Relaxed structures from a DFT study of an adlayer of EtCp on Ru(10-11)

They can include metastable forms and reference structures, such as a clean host or a free molecule. Learned potentials proposed many of the starting structures, and made any amorphous part.

A slab (C49H63Ru96), relaxed in rev-vdW-DF2 with the first 48 atoms held:
208
Lattice="12.7002 0 0 -2.2867 12.4927 0 0 0 27.5" pbc="T T F"
Ru -0.196 1.928 6
Ru 6.154 1.928 6
Ru 1.54 4.01 6
Ru 7.89 4.01 6
Ru 3.275 6.092 6
Ru 9.625 6.092 6
Ru -1.339 8.174 6
Ru 5.011 8.174 6
Ru 0.396 10.256 6
Ru 6.746 10.256 6
Ru 2.132 12.338 6
Ru 8.482 12.338 6
Ru 2.401 1.528 6.343
Ru 8.751 1.528 6.343
Ru 4.136 3.61 6.343
Ru 10.486 3.61 6.343
Ru -0.478 5.692 6.343
Ru 5.872 5.692 6.343
Ru 1.257 7.774 6.343
Ru 7.607 7.774 6.343
Ru 2.993 9.856 6.343
Ru 9.343 9.856 6.343
Ru -1.622 11.938 6.343
Ru 4.728 11.938 6.343
Ru 4.419 1.61 8.058
Ru 10.769 1.61 8.058
Ru -0.196 3.692 8.058
Ru 6.154 3.692 8.058
Ru 1.54 5.774 8.058
Ru 7.89 5.774 8.058
Ru 3.275 7.856 8.058
Ru 9.625 7.856 8.058
Ru -1.339 9.939 8.058
Ru 5.011 9.939 8.058
Ru 0.396 12.021 8.058
Ru 6.746 12.021 8.058
Ru 0.665 1.21 8.401
Ru 7.015 1.21 8.401
Ru 2.401 3.292 8.401
Ru 8.751 3.292 8.401
Ru 4.136 5.374 8.401
Ru 10.486 5.374 8.401
Ru -0.478 7.456 8.401
Ru 5.872 7.456 8.401
Ru 1.257 9.539 8.401
Ru 7.607 9.539 8.401
Ru 2.993 11.621 8.401
Ru 9.343 11.621 8.401
Ru 2.698 1.323 10.125
Ru 9.012 1.304 10.125
Ru 10.769 3.396 10.144
Ru -0.207 5.464 10.145
Ru 6.133 5.453 10.102
Ru 1.535 7.542 10.128
Ru 3.253 9.647 10.139
Ru 9.62 9.608 10.118
Ru 4.989 11.714 10.113
Ru 4.403 3.372 10.16
Ru 7.883 7.551 10.152
Ru -1.342 11.71 10.156
Ru 5.287 0.873 10.499
Ru 11.622 0.915 10.459
Ru 0.639 2.98 10.493
Ru 6.995 2.987 10.466
Ru 2.389 5.052 10.503
Ru 8.739 5.081 10.49
Ru 4.104 7.152 10.477
Ru 10.465 7.154 10.47
Ru -0.483 9.228 10.469
Ru 5.86 9.231 10.459
Ru 1.262 11.337 10.489
Ru 7.572 11.291 10.462
Ru 0.957 0.976 12.13
Ru 2.733 3.004 12.135
Ru 9.074 3.058 12.069
Ru 4.446 5.038 12.149
Ru 6.153 7.138 12.073
Ru -0.097 7.164 12.109
Ru 1.552 9.263 12.139
Ru 9.631 11.297 12.078
Ru 7.317 0.972 12.196
Ru 10.832 5.084 12.201
Ru 7.914 9.234 12.2
Ru 3.355 11.359 12.249
Ru 3.57 0.602 12.408
Ru 6.975 4.697 12.446
Ru 10.524 8.877 12.441
Ru 5.881 10.974 12.391
Ru 9.892 0.542 12.489
Ru 11.658 2.611 12.454
Ru 2.484 6.789 12.478
Ru 8.737 6.789 12.632
Ru 4.144 8.841 12.618
Ru -0.484 11.061 12.562
Ru 0.66 4.683 12.659
Ru 5.277 2.643 13.021
H 4.265 4.784 13.907
C 3.194 5.351 13.947
C 6.594 9.458 14.008
C 1.187 10.493 13.98
C 8.595 1.39 14.145
C 9.158 2.768 14.1
C 8.054 3.735 14.099
C 10.222 6.054 14.091
C 6.322 7.09 14.142
C -0.919 7.842 14.07
C 5.564 8.392 14.135
C 9.985 11.089 14.125
C 2.255 11.511 14.119
C 8.787 11.948 14.115
C 0.329 0.811 14.157
C 11.523 0.854 14.177
C 7.088 1.587 14.242
C -0.172 6.578 14.158
C 10.362 7.539 14.168
C 1.759 9.191 14.231
H 2.245 3.318 14.268
C 7.863 8.862 14.324
C 2.102 4.419 14.356
C 11.582 5.441 14.358
H 6.369 10.459 14.443
H 0.181 10.69 14.407
C -1.531 11.883 14.445
C 3.174 9.379 14.487
C 3.482 10.82 14.49
C 6.873 3.004 14.61
H 10.094 3.025 14.588
H 8.246 4.689 14.582
C 7.703 7.397 14.551
H -0.537 8.723 14.581
H 9.95 10.113 14.601
H 2.049 12.472 14.595
H 0.815 1.595 14.74
H 5.841 6.245 14.651
H 0.75 6.594 14.729
H 1.246 8.39 14.746
H 7.908 11.598 14.657
H 2.701 0.712 14.796
H 6.557 0.86 14.85
H 9.493 5.609 14.753
H 8.952 0.674 14.902
H 11.051 1.469 14.945
C 3.221 6.397 14.931
H 8.567 9.412 14.941
C 4.188 2.415 15.021
H 4.002 7.132 14.985
H 9.854 8.058 14.974
H 5.087 8.489 15.123
H 5.046 1.756 15.23
C 3.045 1.543 15.398
H 3.533 8.843 15.364
H 5.139 11.982 15.422
H -0.153 2.949 15.562
C 1.739 4.869 15.678
C 4.385 11.223 15.656
C 11.541 4.881 15.826
H 4.963 10.332 15.948
H -0.952 10.404 15.926
C -1.076 11.503 15.88
H 7.846 5.82 16.045
C 2.326 6.089 15.985
C 8.015 6.906 15.975
C 6.836 3.243 16.142
C 4.14 3.435 16.102
H 4.721 4.349 16.132
C 11.839 3.438 16.238
H 10.543 5.123 16.227
H -0.104 11.925 16.165
H 10.928 2.829 16.29
H 6.593 4.297 16.346
H 9.062 7.074 16.269
H 1.129 4.308 16.366
H -0.485 5.552 16.379
C 2.568 1.887 16.631
H 6.057 2.65 16.628
H 8.966 3.592 16.621
H 5.296 0.102 16.698
H 8.466 1.886 16.75
H 9.639 11.305 16.792
H 12.583 0.457 16.868
C 8.138 2.926 16.897
H 6.057 7.346 16.856
C 3.561 11.659 16.877
C -2.135 11.884 16.927
C 7.117 7.584 17.021
H 1.356 7.737 16.955
H 7.226 8.68 16.996
C 3.264 3.065 17.084
H 2.818 10.888 17.14
H 1.784 1.382 17.192
C 2.044 6.906 17.215
H -0.433 3.416 17.254
H 3.798 8.221 17.261
H 4.216 11.812 17.749
H 1.488 6.278 17.932
C 3.273 7.504 17.909
H -1.759 11.684 17.943
H 7.952 3.063 17.974
H 7.383 7.242 18.033
H 3.996 6.725 18.191
C 3.073 3.696 18.426
H 3.568 4.678 18.445
H 1.997 3.877 18.616
H 2.981 8.044 18.823
H 4.713 2.657 19.419
H 3.149 1.83 19.564
C 3.633 2.819 19.555
H 3.475 3.284 20.54
